Relaxed structures from a DFT study of these cases:
- an As dangling bond (backed by two Ga and one In) with added F near the interface of Al2O3 on In0.5Ga0.5As(110)
- an As dangling bond (backed by two Ga and one In) near the interface of Al2O3 on In0.5Ga0.5As(110)

They can include metastable forms and reference structures, such as a clean host or a free molecule. Learned potentials proposed many of the starting structures, and made any amorphous part.

A periodic cell (Al60As54FGa30H3In24O90), relaxed in r2SCAN:
262
Lattice="11.849 0 0 0 12.4576 0 0.4713 -0.3127 30.4117" pbc="T T T"
As 1.654 4.14 0.119
As 1.625 8.238 0.16
As 7.335 8.262 0.154
As 1.615 12.449 0.305
As 7.792 4.191 0.419
Ga 3.097 6.202 0.47
Ga 9.054 1.982 0.616
Ga 8.887 6.478 0.653
Ga 8.929 10.006 0.701
Ga 2.714 10.309 0.807
As 7.747 12.303 0.841
Ga 2.746 2.106 0.858
In 0.219 4.154 2.331
F 8.781 12.357 2.336
In 0.273 8.215 2.411
In 6.099 4.175 2.501
As 10.424 6.211 2.547
In 6.048 8.225 2.457
In 0.139 12.368 2.49
As 4.432 2.13 2.623
As 10.483 2.069 2.618
As 4.421 6.178 2.572
As 10.444 10.224 2.636
As 4.38 10.261 2.601
In 5.809 12.405 2.719
As 1.675 4.13 4.566
As 7.653 4.109 4.616
Ga 9.022 6.191 4.628
As 1.72 8.223 4.608
As 7.622 8.246 4.579
As 1.712 12.406 4.615
Ga 8.991 2.018 4.651
Ga 3.04 2.064 4.695
Ga 3.112 6.162 4.653
Ga 3.047 10.312 4.689
Ga 8.983 10.321 4.663
As 7.569 12.404 4.712
In 0.111 -0.049 6.693
As 10.355 2.02 6.721
In 6.052 4.098 6.71
In 11.949 4.1 6.667
As 4.443 6.163 6.725
As 10.352 6.173 6.715
In 6.043 8.237 6.684
In 11.949 8.245 6.671
As 4.438 10.313 6.723
As 10.359 10.33 6.712
In 5.996 -0.042 6.799
As 4.415 2.044 6.759
As 1.699 -0.054 8.781
As 7.632 -0.048 8.841
Ga 3.043 2.039 8.828
Ga 9.003 2.022 8.809
As 1.674 4.104 8.777
As 7.637 4.091 8.805
Ga 3.053 6.172 8.77
Ga 8.999 6.171 8.802
As 1.686 8.247 8.76
As 7.642 8.247 8.769
Ga 3.056 10.319 8.768
Ga 8.997 10.333 8.776
As 4.442 6.161 10.81
In 6.039 8.23 10.846
As 4.463 10.318 10.79
As 10.344 10.33 10.84
In 11.958 -0.052 10.868
In 6.02 -0.036 10.916
As 4.417 2.025 10.902
As 10.35 2.022 10.895
In 6.036 4.086 10.89
In 11.959 4.088 10.89
As 10.36 6.166 10.886
In 11.955 8.253 10.858
Ga 8.9 10.35 12.849
As 1.748 -0.091 12.926
Ga 3.098 6.168 12.867
As 1.744 8.252 12.904
Ga 3.146 10.317 12.859
As 7.573 -0.017 13.018
Ga 3.099 2.002 13.014
Ga 8.966 2.027 12.971
As 1.75 4.088 12.95
As 7.591 4.105 13.011
Ga 8.98 6.166 12.956
As 7.6 8.226 12.951
In 11.843 -0.116 14.866
In 11.932 8.32 14.939
As 10.255 10.288 14.855
As 4.559 10.386 14.876
As 10.444 2.044 14.974
In 12.032 4.097 15.042
As 4.367 6.161 14.978
As 10.42 6.166 14.992
In 5.991 8.213 15.042
In 5.992 4.082 15.128
As 4.441 1.994 15.154
In 6.22 -0.012 15.315
Ga 2.607 6.458 16.689
Ga 3.005 10.311 16.74
As 1.596 -0.088 16.928
Ga 8.916 10.269 16.923
Ga 2.793 2.03 17.017
As 7.913 3.838 16.985
Ga 9.013 6.027 17.007
As 1.366 8.482 17.149
As 7.568 8.065 17.167
Ga 9.58 1.78 17.297
As 1.496 4.26 17.323
As 7.806 -0.016 17.443
H 3.967 10.426 17.992
H 7.163 3.981 18.295
O 3.584 6.635 18.327
O 10.33 9.981 18.281
O 10.806 2.808 18.45
O 3.402 1.44 18.898
O 9.974 5.535 18.854
O 10.465 0.474 19.04
O 4.981 4.056 19.135
Al 11.338 4.423 19.082
Al 10.985 11.335 19.198
Al 2.105 0.133 19.288
Al 3.789 5.275 19.398
Al 3.864 7.838 19.578
Al 7.041 8.431 19.612
O 5.165 9.017 19.576
Al 9.742 9.093 19.719
O 8.049 9.862 19.68
O 0.792 11.171 19.734
O 8.766 7.651 19.876
Al 11.168 1.81 19.959
Al 4.025 2.672 19.991
O 6.268 11.552 20.068
O 2.778 4.071 20.235
O 1.109 1.353 20.274
Al 9.003 6.016 20.252
Al 4.855 10.602 20.328
O 3.2 11.275 20.255
O 5.938 2.287 20.411
Al 6.245 4.004 20.39
O 0.716 5.696 20.416
O 2.301 8.36 20.352
O 7.349 5.377 20.536
O 4.521 6.488 20.524
Al 1.887 10.101 20.541
O 10.949 3.596 20.736
O 11.288 8.533 20.665
Al 6.316 0.663 20.757
O 10.07 10.733 20.76
Al 8.102 11.186 20.761
Al 0.791 7.387 20.897
O 8.048 0.513 21.107
O 6.697 7.935 21.387
Al 1.662 4.604 21.497
Al 5.939 6.309 21.606
O 10.673 1.182 21.691
O 3.553 2.134 21.68
Al 1.862 1.774 21.801
O 5.447 4.486 21.917
O 9.83 5.92 21.873
Al 11.178 9.943 21.972
O 5.247 0.401 22.081
O 4.975 10.171 22.102
Al 9.014 1.394 22.23
Al 10.217 4.187 22.243
O 1.188 9.958 22.158
O 7.759 10.471 22.392
O 1.142 3.189 22.53
Al 6.455 9.242 22.543
O 8.748 3.129 22.605
O 2.625 5.429 22.721
O 0.571 7.074 22.712
O 1.423 0.486 22.967
Al 4.826 1.962 23
Al 10.63 7.143 23.002
Al 11.475 0.41 23.06
O 5.199 6.583 23.175
O 10.419 8.872 23.178
Al 4.759 11.592 23.237
Al 4.325 5.017 23.34
O 11.034 11.233 23.298
O 8.936 0.425 23.713
O 11.134 4.374 23.729
Al 1.967 9.657 23.72
O 2.893 8.173 23.828
O 6.453 1.953 23.894
Al 1.964 6.612 23.916
Al 7.955 11.37 23.947
Al 7.599 3.289 24.107
O 4.279 3.407 24.054
O 3.214 10.884 24.143
O 4.096 0.723 24.167
O 6.137 8.729 24.179
O 6.256 11.669 24.193
Al 0.473 2.985 24.311
O 11.186 1.546 24.373
Al 4.529 7.643 24.405
Al 2.352 0.555 24.496
O 6.935 4.75 24.642
O 10.129 6.705 24.625
Al 10.715 10.029 24.598
O 3.6 6.02 24.914
O 0.696 9.673 24.913
O 2.067 2.229 24.967
O 8.861 10.259 24.958
Al 9.509 1.267 25.226
Al 5.998 0.649 25.279
O 8.826 2.908 25.345
Al 11.236 5.327 25.269
O 0.909 6.39 25.391
Al 3.698 2.784 25.59
O 12.094 3.832 25.871
Al 6.557 8.511 25.897
O 7.718 0.456 25.963
Al 3.339 11.024 25.983
O 2.065 -0.206 26.053
O 7.527 7.012 26.066
O 4.824 8.175 26.128
Al 9.277 7.028 26.156
O 5.025 1.8 26.348
Al 6.856 5.311 26.273
O 4.945 11.479 26.322
O 10.774 10.325 26.371
Al 3.785 5.605 26.645
O 2.996 3.983 26.747
O 10.197 5.641 26.765
O 2.529 9.706 26.826
Al 0.659 9.947 26.767
Al 8.986 10.098 26.788
O 10.084 1.402 26.879
O 7.14 9.818 26.927
Al 8.99 3.049 27.149
O 5.38 5.426 27.071
Al 1.188 6.816 27.138
Al 1.327 3.666 27.273
O 9.456 8.368 27.282
O 2.905 6.958 27.434
O 7.74 4.311 27.468
Al 3.743 8.562 27.524
O 12.154 8.275 27.573
Al 7.935 0.345 27.723
Al 5.768 10.734 27.704
Al 1.771 0.309 27.84
O 0.954 1.964 27.817
O 0.743 5.275 27.951
O 0.507 11.447 27.962
O 9.076 11.461 27.994
Al 4.973 1.212 28.096
Al 11.095 1.844 28.233
O 6.305 -0.127 28.328
O 3.41 0.544 28.255
O 8.04 1.997 28.272
O 10.411 3.496 28.31
Al 10.858 5.203 28.354
O 4.744 9.582 28.486
Al 10.674 8.246 28.615
Al 6.949 3.338 28.841
Al 10.734 11.476 28.792
O 5.433 2.58 29.03
O 10.512 6.603 29.35
O 10.706 0.704 29.493
O 10.592 9.801 29.483
H 4.648 5.9 29.742

A periodic cell (Al60As54FGa30H3In24O90), relaxed in HSE06:
262
Lattice="11.849 0 0 0 12.4576 0 0.4713 -0.3127 30.4117" pbc="T T T"
As 1.673 4.216 0.179
As 1.658 8.324 0.203
As 7.393 8.429 0.216
As 1.683 0.08 0.279
As 7.32 0.524 0.403
As 7.584 4.43 0.436
Ga 3.111 6.282 0.513
Ga 8.879 6.563 0.647
F 8.714 11.754 0.749
Ga 9.218 9.847 0.826
Ga 2.78 10.393 0.831
Ga 2.8 2.195 0.893
Ga 8.691 2.38 1.101
In 0.166 0.012 2.417
In 0.241 4.231 2.375
As 10.431 6.283 2.548
In 0.356 8.241 2.468
In 6.087 8.344 2.504
In 5.973 0.106 2.644
In 6.008 4.331 2.591
As 4.406 6.347 2.637
As 4.485 10.426 2.602
As 10.476 2.148 2.686
As 4.462 2.214 2.682
As 10.581 10.292 2.75
As 7.684 0.017 4.63
As 1.705 0.052 4.59
As 1.698 4.223 4.601
As 7.666 4.189 4.629
Ga 9.054 6.262 4.645
As 7.656 8.32 4.612
Ga 3.055 2.147 4.726
Ga 9.036 2.113 4.721
Ga 3.126 6.263 4.72
As 1.769 8.328 4.659
Ga 3.096 10.436 4.665
Ga 9.039 10.372 4.695
In 0.145 0.027 6.692
In 6.074 0.027 6.722
In 0.133 4.186 6.697
In 6.08 4.168 6.731
As 10.389 6.254 6.728
In 0.128 8.332 6.695
In 6.065 8.322 6.705
As 4.479 10.409 6.708
As 10.394 10.413 6.746
As 4.467 2.101 6.76
As 10.399 2.101 6.768
As 4.487 6.237 6.763
As 1.724 0.013 8.781
As 7.647 0.022 8.816
Ga 3.088 2.094 8.832
Ga 9.026 2.087 8.833
As 1.713 4.164 8.791
As 7.662 4.159 8.816
Ga 3.082 6.24 8.795
Ga 9.024 6.242 8.811
As 1.719 8.32 8.772
As 7.661 8.318 8.784
Ga 3.094 10.395 8.762
Ga 9.016 10.405 8.799
As 4.469 6.219 10.83
As 4.49 10.377 10.791
In 6.044 0.019 10.899
In 11.985 0.002 10.87
As 4.446 2.079 10.912
As 10.382 2.076 10.903
In 6.055 4.144 10.891
In 11.987 4.142 10.893
As 10.394 6.223 10.888
In 6.06 8.289 10.858
In 11.981 8.314 10.862
As 10.372 10.387 10.853
As 1.754 -0.046 12.933
Ga 3.111 6.216 12.879
As 1.758 8.302 12.908
Ga 3.162 10.366 12.859
Ga 8.918 10.395 12.859
As 7.586 0.027 13.007
Ga 3.114 2.041 13.021
Ga 8.983 2.069 12.963
As 1.765 4.132 12.955
As 7.61 4.15 13
Ga 9.005 6.212 12.957
As 7.618 8.268 12.956
In 11.85 -0.087 14.878
In 11.951 8.359 14.943
As 10.267 10.319 14.87
As 4.592 10.419 14.863
As 10.458 2.078 14.957
In 12.039 4.13 15.036
As 4.38 6.191 14.986
As 10.44 6.205 14.995
In 6.004 8.24 15.039
In 5.994 4.114 15.095
As 4.456 2.024 15.155
In 6.237 0.024 15.305
Ga 2.607 6.462 16.699
Ga 3.042 10.324 16.729
As 1.624 -0.085 16.908
Ga 8.919 10.287 16.939
Ga 2.8 2.037 17.022
As 7.894 3.881 16.953
Ga 9.012 6.06 17.001
As 1.393 8.507 17.143
Ga 9.537 1.833 17.248
As 7.563 8.094 17.17
As 1.481 4.259 17.322
As 7.808 0.014 17.44
H 4.006 10.445 17.983
H 7.118 4.016 18.244
O 3.577 6.621 18.337
O 10.315 9.965 18.297
O 10.768 2.782 18.438
O 3.388 1.436 18.889
O 9.955 5.522 18.851
O 10.455 0.44 19.061
O 4.973 4.04 19.137
Al 11.304 4.394 19.067
Al 10.971 11.311 19.224
Al 2.089 0.119 19.28
Al 3.786 5.262 19.407
Al 3.851 7.827 19.586
Al 7.022 8.427 19.624
O 5.144 9.012 19.596
Al 9.723 9.075 19.729
O 8.036 9.85 19.695
O 0.787 11.151 19.716
Al 11.149 1.783 19.95
O 8.74 7.634 19.871
Al 4.01 2.658 19.99
O 6.257 11.541 20.077
O 2.772 4.059 20.23
O 1.093 1.336 20.259
Al 8.987 6.003 20.253
O 3.186 11.254 20.251
O 5.927 2.272 20.411
Al 6.227 3.989 20.398
O 0.713 5.684 20.424
O 2.285 8.341 20.35
Al 4.842 10.598 20.355
O 7.336 5.356 20.539
O 4.516 6.477 20.522
Al 1.871 10.082 20.529
O 10.937 3.574 20.715
O 11.266 8.501 20.669
Al 6.311 0.651 20.765
O 10.058 10.7 20.775
Al 8.084 11.17 20.778
Al 0.778 7.369 20.907
O 8.038 0.494 21.118
O 6.679 7.922 21.394
Al 1.651 4.585 21.489
Al 5.926 6.292 21.606
O 10.659 1.171 21.693
O 3.533 2.102 21.662
Al 1.838 1.749 21.79
O 5.429 4.472 21.913
O 9.821 5.897 21.867
Al 11.161 9.902 21.982
O 5.252 0.389 22.093
O 1.166 9.921 22.141
O 4.97 10.178 22.129
Al 9.005 1.379 22.238
Al 10.218 4.164 22.226
O 7.74 10.452 22.406
O 1.13 3.169 22.514
O 8.745 3.117 22.594
Al 6.434 9.227 22.553
O 2.614 5.407 22.714
O 0.562 7.053 22.717
O 1.384 0.464 22.945
Al 4.803 1.941 22.987
Al 10.623 7.107 23.009
Al 11.441 0.381 23.062
O 5.185 6.556 23.172
O 10.402 8.833 23.187
Al 4.308 4.992 23.333
O 11.02 11.196 23.301
Al 4.756 11.598 23.276
O 8.93 0.408 23.716
O 11.129 4.347 23.709
Al 1.944 9.621 23.701
O 2.882 8.144 23.831
O 6.459 1.964 23.878
Al 1.955 6.58 23.912
O 4.26 3.377 24.033
Al 7.96 11.351 23.952
O 4.057 0.715 24.14
Al 7.616 3.293 24.095
O 3.154 10.885 24.106
O 6.111 8.704 24.182
O 6.272 11.705 24.216
Al 0.453 2.94 24.291
O 11.161 1.516 24.372
Al 4.514 7.603 24.404
Al 2.323 0.494 24.467
O 6.925 4.734 24.631
O 10.119 6.657 24.627
Al 10.706 9.992 24.604
O 2.039 2.175 24.946
O 3.589 5.976 24.904
O 0.677 9.624 24.896
O 8.862 10.242 24.96
Al 6.112 0.719 25.251
Al 9.484 1.25 25.252
O 8.819 2.904 25.343
Al 11.229 5.283 25.257
O 0.905 6.337 25.381
Al 3.674 2.713 25.549
O 12.075 3.788 25.844
Al 6.546 8.454 25.889
O 2.012 -0.26 26.02
O 7.774 0.464 25.986
Al 3.266 10.957 25.957
O 7.519 6.962 26.061
O 4.833 8.064 26.13
Al 9.268 6.968 26.159
O 5.032 1.756 26.305
Al 6.843 5.27 26.266
O 4.88 11.28 26.262
O 10.768 10.234 26.384
Al 3.78 5.537 26.629
O 2.981 3.916 26.715
O 10.204 5.591 26.764
O 2.512 9.598 26.778
Al 0.658 9.853 26.756
Al 8.968 10.042 26.785
O 10.079 1.428 26.892
O 7.131 9.75 26.914
O 5.366 5.311 27.073
Al 1.191 6.736 27.127
Al 8.998 3.02 27.16
Al 1.307 3.593 27.227
O 9.437 8.306 27.283
O 2.904 6.883 27.439
O 7.748 4.302 27.467
Al 3.742 8.495 27.499
O 12.149 8.183 27.565
Al 5.727 10.656 27.65
Al 1.73 0.255 27.812
Al 7.933 0.301 27.793
O 0.931 1.926 27.821
O 0.742 5.199 27.941
O 0.565 11.306 27.943
Al 4.946 1.154 28.04
O 9.077 11.39 27.975
O 6.236 -0.172 28.183
O 3.381 0.495 28.175
O 7.996 1.997 28.246
Al 11.07 1.78 28.297
O 10.391 3.455 28.374
Al 10.861 5.145 28.354
O 4.737 9.498 28.481
Al 10.67 8.184 28.589
Al 10.769 11.383 28.741
Al 6.9 3.319 28.789
O 5.419 2.496 29.022
O 10.498 6.55 29.349
O 10.814 0.528 29.422
O 10.634 9.714 29.5
H 4.694 5.957 29.809

A periodic cell (Al60As54FGa30H3In24O90, charge -1, net moment 1 μB), relaxed in HSE06:
262
Lattice="11.849 0 0 0 12.4576 0 0.4713 -0.3127 30.4117" pbc="T T T"
As 1.618 4.195 0.178
As 1.608 8.321 0.206
As 7.342 8.37 0.188
As 1.62 0.05 0.299
As 7.664 4.343 0.42
Ga 3.054 6.268 0.526
Ga 8.858 6.544 0.646
As 7.748 12.36 0.627
Ga 8.911 10.158 0.686
Ga 2.708 2.163 0.935
Ga 2.718 10.38 0.881
Ga 8.663 2.166 1.131
In 0.194 4.233 2.382
In 0.211 8.321 2.426
In 0.125 0.001 2.458
F 7.366 2.151 2.527
In 6.026 8.3 2.464
In 5.971 0.051 2.58
In 6.044 4.232 2.557
As 4.394 6.265 2.617
As 10.392 6.29 2.567
As 4.432 10.385 2.627
As 10.395 10.366 2.636
As 10.494 2.136 2.725
As 4.398 2.153 2.663
As 1.677 0.01 4.618
As 1.667 4.202 4.601
As 1.694 8.322 4.613
As 7.611 8.327 4.589
As 7.629 -0.003 4.662
Ga 3.018 2.113 4.702
Ga 8.977 2.119 4.7
As 7.638 4.234 4.671
Ga 3.078 6.254 4.674
Ga 9.012 6.283 4.668
Ga 3.056 10.399 4.68
Ga 8.983 10.386 4.679
In 6.033 0.013 6.732
In 11.951 0.014 6.699
In 6.04 4.179 6.734
In 11.947 4.164 6.69
As 4.434 6.241 6.744
As 10.373 6.249 6.741
In 0.112 8.32 6.688
In 6.041 8.306 6.687
As 4.447 10.387 6.725
As 10.365 10.389 6.729
As 4.436 2.096 6.754
As 10.36 2.087 6.769
As 1.701 0 8.784
As 7.626 0.007 8.823
Ga 3.067 2.083 8.821
Ga 9.007 2.075 8.83
As 7.634 4.146 8.824
As 1.689 4.152 8.789
Ga 3.056 6.231 8.785
Ga 9.004 6.225 8.81
As 1.694 8.31 8.778
As 7.638 8.3 8.778
Ga 3.07 10.38 8.769
Ga 8.993 10.388 8.781
As 4.453 6.204 10.825
As 4.476 10.362 10.799
As 10.352 10.374 10.847
In 6.032 0.004 10.902
In 11.969 -0.013 10.869
As 4.43 2.063 10.911
As 10.365 2.062 10.908
In 6.04 4.128 10.896
In 11.973 4.126 10.89
As 10.377 6.206 10.894
In 6.046 8.273 10.851
In 11.96 8.3 10.861
As 1.745 -0.064 12.936
Ga 3.102 6.2 12.873
As 1.747 8.286 12.908
Ga 3.156 10.349 12.863
Ga 8.91 10.378 12.856
As 7.577 0.011 13.014
Ga 3.108 2.024 13.018
Ga 8.975 2.053 12.965
As 1.758 4.115 12.955
As 7.6 4.134 13.009
Ga 8.996 6.195 12.959
As 7.608 8.251 12.956
In 11.849 -0.104 14.88
In 11.953 8.34 14.947
As 10.267 10.3 14.868
As 4.588 10.402 14.873
As 10.458 2.062 14.959
In 12.042 4.112 15.037
As 4.375 6.173 14.983
As 10.441 6.186 14.997
In 6.003 8.221 15.042
In 5.988 4.094 15.1
As 4.452 2.002 15.16
In 6.239 0.005 15.312
Ga 2.61 6.439 16.701
Ga 3.04 10.306 16.738
As 1.618 -0.104 16.922
Ga 8.931 10.269 16.942
Ga 2.803 2.015 17.029
As 7.895 3.865 16.958
Ga 9.023 6.038 17.003
Ga 9.54 1.824 17.246
As 7.575 8.072 17.169
As 1.395 8.484 17.151
As 1.484 4.237 17.327
As 7.819 -0.003 17.446
H 4.003 10.428 17.995
H 7.133 3.995 18.258
O 3.589 6.593 18.335
O 10.334 9.945 18.296
O 10.775 2.759 18.446
O 3.4 1.414 18.9
O 9.967 5.499 18.853
O 10.468 0.415 19.075
O 4.987 4.015 19.142
Al 11.314 4.37 19.074
Al 10.992 11.288 19.225
Al 2.103 0.097 19.29
Al 3.8 5.236 19.407
Al 3.87 7.8 19.581
Al 7.045 8.4 19.619
O 5.166 8.982 19.577
Al 9.746 9.054 19.731
O 8.057 9.826 19.69
O 0.805 11.127 19.73
O 8.766 7.612 19.874
Al 11.159 1.761 19.959
Al 4.026 2.634 20.001
O 6.277 11.516 20.066
O 2.785 4.036 20.232
O 3.205 11.229 20.249
O 1.106 1.315 20.27
Al 9.005 5.979 20.258
O 2.307 8.315 20.348
Al 4.863 10.569 20.332
O 5.944 2.247 20.412
Al 6.244 3.963 20.401
O 0.728 5.659 20.423
O 7.353 5.331 20.538
O 4.533 6.452 20.519
Al 1.895 10.055 20.535
O 10.937 3.554 20.724
O 11.297 8.484 20.664
Al 6.324 0.623 20.763
O 10.079 10.673 20.776
Al 8.107 11.145 20.775
Al 0.799 7.344 20.909
O 8.05 0.468 21.122
O 6.698 7.896 21.387
Al 1.667 4.565 21.494
Al 5.942 6.267 21.604
O 10.673 1.15 21.7
O 3.548 2.091 21.678
Al 1.854 1.735 21.799
O 5.445 4.45 21.911
O 9.835 5.874 21.873
Al 11.193 9.882 21.98
O 5.24 0.356 22.069
O 4.986 10.135 22.1
Al 9.017 1.354 22.242
Al 10.22 4.138 22.241
O 1.202 9.899 22.151
O 7.767 10.423 22.397
O 1.136 3.153 22.515
Al 6.458 9.203 22.546
O 8.748 3.086 22.604
O 2.633 5.381 22.718
O 0.58 7.022 22.715
O 1.411 0.449 22.958
Al 4.824 1.907 23.002
Al 10.644 7.084 23.014
Al 11.463 0.365 23.068
O 5.204 6.531 23.171
O 10.432 8.812 23.181
Al 4.763 11.553 23.239
Al 4.331 4.967 23.341
O 11.051 11.177 23.295
O 8.955 0.377 23.715
O 11.137 4.328 23.72
Al 1.983 9.602 23.715
O 2.904 8.115 23.82
O 6.455 1.901 23.885
Al 1.975 6.556 23.918
O 4.282 3.354 24.044
Al 7.971 11.329 23.952
O 4.086 0.671 24.146
Al 7.597 3.235 24.114
O 3.22 10.833 24.123
O 6.139 8.673 24.172
O 6.273 11.637 24.172
Al 0.468 2.933 24.301
O 11.182 1.501 24.374
Al 4.534 7.582 24.399
Al 2.346 0.512 24.482
O 6.92 4.691 24.633
O 10.136 6.643 24.63
Al 10.731 9.974 24.597
O 2.068 2.188 24.94
O 3.604 5.959 24.905
O 0.703 9.603 24.891
O 8.887 10.216 24.944
Al 9.495 1.226 25.242
Al 6.014 0.592 25.288
O 8.822 2.868 25.345
Al 11.244 5.269 25.271
O 0.918 6.328 25.385
Al 3.695 2.729 25.578
O 12.098 3.779 25.854
Al 6.568 8.43 25.886
O 2.069 -0.249 26.027
O 7.737 0.418 25.961
Al 3.342 10.99 25.971
O 7.538 6.937 26.055
O 4.848 8.069 26.115
Al 9.286 6.954 26.165
O 5.015 1.741 26.326
Al 6.858 5.24 26.268
O 4.963 11.416 26.268
O 10.796 10.235 26.37
Al 3.789 5.543 26.64
O 2.989 3.926 26.734
Al 0.694 9.847 26.744
O 10.213 5.576 26.767
O 2.562 9.619 26.752
Al 8.993 10.027 26.768
O 10.083 1.389 26.881
O 7.148 9.747 26.89
O 5.38 5.344 27.061
Al 1.195 6.74 27.136
Al 9.009 2.99 27.165
Al 1.317 3.595 27.257
O 9.459 8.3 27.272
O 2.911 6.896 27.428
O 7.75 4.255 27.456
Al 3.761 8.498 27.487
O 12.165 8.194 27.565
Al 7.963 0.293 27.742
Al 5.783 10.681 27.658
Al 1.765 0.236 27.848
O 0.961 1.909 27.809
O 0.745 5.206 27.944
O 0.608 11.284 27.915
O 9.096 11.393 27.923
Al 4.971 1.145 28.076
O 3.423 0.438 28.212
O 6.302 -0.177 28.261
Al 11.095 1.762 28.281
O 8.04 1.953 28.277
O 10.421 3.437 28.338
Al 10.862 5.139 28.368
O 4.759 9.528 28.428
Al 10.679 8.195 28.61
Al 10.797 11.37 28.68
Al 6.943 3.285 28.827
O 5.43 2.519 28.996
O 10.509 6.556 29.343
O 10.872 0.493 29.381
O 10.592 9.747 29.462
H 4.601 5.965 29.784
